Relaxed structures: Fm-3m CsF(100) on Fd-3m Ge(100)

1 cell of CsF(100) on 1 of Ge(100), with [01-1] along [011]; the film is strained by −4.9% and −4.9% in the plane and +2.5% along its normal. The learned potential PET-MAD placed the film on the substrate, for up to three pairs of terminations. DFT then relaxed up to 6 Å on each side of the interface, with the rest of the substrate held and the rest of the film rigid, and the same atoms of each slab alone.

The interface (7 Cs, 7 F, 16 Ge and 2 H atoms), relaxed in r2SCAN+rVV10:
32
Lattice="4.0008 0 0 0 4.0008 0 0 0 56" pbc="T T F"
H 1.194 2.016 6.582
H 2.812 2.007 6.587
Ge 0.005 2.009 7.527
Ge 0.003 0.008 8.904
Ge 2.004 0.005 10.313
Ge 2.001 2.005 11.734
Ge 0 2 13.151
Ge 0 0 14.565
Ge 2 0 15.98
Ge 2 2 17.394
Ge 0 2 18.809
Ge 0 0 20.223
Ge 2 0 21.638
Ge 2 2 23.052
Ge 0.003 2.001 24.483
Ge 0.001 0.001 25.915
Ge 1.975 0.006 27.39
Ge 2.981 2.007 28.489
F 2.328 2.004 30.849
Cs 0.38 0.005 31.042
Cs 2.352 1.995 34.094
F 0.35 3.994 34.193
F 2.36 1.972 37.161
Cs 0.359 3.972 37.161
Cs 2.36 1.972 40.209
F 0.359 3.972 40.209
F 2.36 1.972 43.257
Cs 0.359 3.972 43.257
Cs 2.364 1.979 46.317
F 0.366 3.985 46.453
F 2.358 1.977 49.269
Cs 0.358 3.977 49.457

The strained slab of Fm-3m CsF(100) alone (7 Cs and 7 F atoms), relaxed in r2SCAN+rVV10:
14
Lattice="4.0008 0 0 0 4.0008 0 0 0 32" pbc="T T F"
Cs 0.233 3.971 6.748
F 2.234 1.971 6.957
F 0.215 3.967 9.767
Cs 2.218 1.965 9.906
F 2.243 1.935 12.956
Cs 0.243 3.936 12.956
Cs 2.243 1.935 16.004
F 0.243 3.936 16.004
F 2.243 1.935 19.052
Cs 0.243 3.936 19.052
Cs 2.247 1.943 22.112
F 0.249 3.948 22.248
F 2.241 1.94 25.064
Cs 0.242 3.94 25.252
